Relaxed structures: GaAs/In0.375Ga0.625P on In0.375Ga0.625P(001)

Each layer is strained to the substrate's lattice, and an alloy is one quasirandom cell.

A superlattice of the two layers (As24Ga39In9P24), relaxed in r2SCAN:
96
Lattice="7.9253 0 0 0 7.9253 0 0 0 33.8883" pbc="T T T"
Ga 0 4.003 0.694
Ga 3.963 4.004 0.725
Ga 0 7.881 0.687
Ga 3.963 7.879 0.697
As 1.974 3.989 2.131
As 5.952 3.989 2.131
As 1.979 7.894 2.119
As 5.947 7.894 2.119
Ga 1.979 1.977 3.519
Ga 5.946 1.977 3.519
Ga 1.978 5.944 3.572
Ga 5.948 5.944 3.572
As 3.963 1.979 4.948
As 0 1.978 4.951
As 0 5.944 4.988
As 3.963 5.943 4.983
Ga 0 0.007 6.39
Ga 3.963 0.006 6.389
Ga 0 3.954 6.39
Ga 3.963 3.954 6.389
As 1.98 0.002 7.81
As 5.946 0.002 7.81
As 1.981 3.959 7.813
As 5.944 3.959 7.813
Ga 1.979 1.978 9.232
Ga 5.946 1.978 9.232
Ga 1.979 5.946 9.235
Ga 5.947 5.946 9.235
As 3.963 1.972 10.643
As 0 1.979 10.656
As 0 5.945 10.669
As 3.963 5.953 10.655
Ga 3.963 3.954 12.05
Ga 0 0.009 12.091
Ga 3.963 0.009 12.087
Ga 0 3.953 12.085
As 1.983 0.016 13.516
As 5.942 0.016 13.516
As 2.001 3.947 13.484
As 5.924 3.947 13.484
Ga 1.998 5.931 14.89
Ga 5.927 5.931 14.89
Ga 1.999 1.996 14.956
Ga 5.926 1.996 14.956
As 0 5.872 16.257
As 3.963 5.945 16.328
As 3.963 1.973 16.425
As 0 2.064 16.351
Ga 0 4.014 17.801
Ga 3.963 4.006 17.798
Ga 3.963 7.873 17.821
In 0 7.887 17.858
P 1.985 4.061 19.123
P 5.94 4.061 19.123
P 2.101 7.821 19.253
P 5.824 7.821 19.253
In 2.025 2.019 20.614
In 5.901 2.019 20.614
Ga 2.019 5.9 20.617
Ga 5.906 5.9 20.617
P 0 5.934 21.894
P 3.963 5.829 22.02
P 0 1.973 22.07
P 3.963 2.089 22.197
In 0 3.998 23.528
Ga 3.963 3.999 23.537
In 0 7.874 23.53
In 3.963 7.882 23.532
P 2.088 3.981 24.967
P 5.838 3.981 24.967
P 1.983 7.919 25.086
P 5.942 7.919 25.086
Ga 2.018 2.023 26.343
Ga 5.907 2.023 26.343
Ga 2.018 5.913 26.335
Ga 5.907 5.913 26.335
P 0 2.103 27.622
P 0 5.835 27.572
P 3.963 1.987 27.745
P 3.963 5.941 27.694
Ga 0 4.003 29.03
In 0 7.903 29.003
Ga 3.963 3.999 29.053
Ga 3.963 7.891 29.052
P 1.977 4.055 30.368
P 5.949 4.055 30.368
P 2.068 7.834 30.443
P 5.858 7.834 30.443
In 1.997 2.001 31.839
In 5.928 2.001 31.839
Ga 1.996 5.926 31.824
Ga 5.929 5.926 31.824
P 0 5.94 33.165
P 3.963 5.921 33.196
P 0 1.982 33.353
P 3.963 1.993 33.387
